Relaxed structures: R-3c AlF3(01-12) on F-43m BAs(110)

2 cells of AlF3(01-12) on 3 of BAs(110), with [2-1-10] along [001]; the film is strained by +1.5% and −0.3% in the plane and −0.1% along its normal. The learned potential PET-MAD placed the film on the substrate, for up to three pairs of terminations. DFT then relaxed up to 6 Å on each side of the interface, with the rest of the substrate held and the rest of the film rigid, and the same atoms of each slab alone.

The strained slab of R-3c AlF3(01-12) alone (24 Al and 72 F atoms), relaxed in r2SCAN+rVV10:
96
Lattice="0 4.7805 0 -10.1409 0 0 0 0 34.56" pbc="T T F"
F -5.813 0.337 6.876
F -0.742 0.337 6.876
F -9.334 1.951 8.202
F -4.264 1.951 8.204
F -6.856 2.298 8.242
F -1.785 2.298 8.243
Al -5.733 0.853 8.454
Al -0.662 0.853 8.454
Al -8.254 3.206 8.784
Al -3.183 3.207 8.784
F -9.65 4.265 8.929
F -4.579 4.266 8.93
F -7.229 4.631 8.938
F -2.159 4.633 8.938
F -5.653 1.289 10.294
F -0.576 1.29 10.294
F -8.193 2.663 10.428
F -3.122 2.664 10.428
F -6.621 4.182 11.734
F -1.549 4.182 11.732
F -9.15 4.621 11.737
F -4.08 4.622 11.737
Al -5.562 0.826 12.048
Al -0.492 0.826 12.048
Al -8.094 3.212 12.129
Al -3.023 3.212 12.129
F -7.035 1.791 12.448
F -1.967 1.789 12.446
F -9.585 2.243 12.447
F -4.513 2.242 12.449
F -5.474 0.353 13.824
F -0.404 0.353 13.824
F -7.987 3.72 13.824
F -2.917 3.72 13.824
F -8.943 1.802 15.198
F -3.873 1.802 15.198
F -6.405 2.272 15.21
F -1.335 2.272 15.21
Al -5.363 0.841 15.552
Al -0.292 0.841 15.552
Al -7.898 3.231 15.551
Al -2.828 3.231 15.551
F -9.391 4.189 15.894
F -4.321 4.189 15.894
F -6.853 4.659 15.903
F -1.783 4.659 15.903
F -5.251 1.33 17.279
F -0.181 1.33 17.279
F -7.809 2.744 17.279
F -2.739 2.744 17.279
F -6.207 4.192 18.653
F -1.137 4.192 18.653
F -8.74 4.662 18.666
F -3.669 4.662 18.666
Al -5.163 0.841 19.007
Al -0.092 0.841 19.007
Al -7.697 3.231 19.007
Al -2.627 3.231 19.007
F -6.656 1.799 19.349
F -1.585 1.799 19.349
F -9.188 2.269 19.358
F -4.117 2.269 19.358
F -5.073 0.353 20.735
F -0.003 0.353 20.735
F -7.586 3.72 20.734
F -2.516 3.72 20.734
F -8.542 1.802 22.108
F -3.471 1.802 22.108
F -6.004 2.272 22.121
F -0.933 2.272 22.121
Al -10.033 0.835 22.429
Al -4.962 0.835 22.429
Al -7.493 3.222 22.507
Al -2.423 3.222 22.507
F -8.986 4.195 22.821
F -3.916 4.195 22.821
F -6.442 4.656 22.827
F -1.372 4.656 22.827
F -9.93 1.38 24.128
F -4.86 1.38 24.128
F -7.413 2.762 24.268
F -2.342 2.762 24.268
F -5.818 4.186 25.62
F -0.747 4.186 25.62
F -8.469 4.566 25.659
F -3.398 4.566 25.659
Al -9.875 0.841 25.775
Al -4.804 0.841 25.775
Al -7.321 3.192 26.119
Al -2.25 3.192 26.119
F -6.218 1.732 26.32
F -1.147 1.732 26.32
F -8.802 2.107 26.369
F -3.731 2.107 26.369
F -7.208 3.702 27.706
F -2.138 3.702 27.706
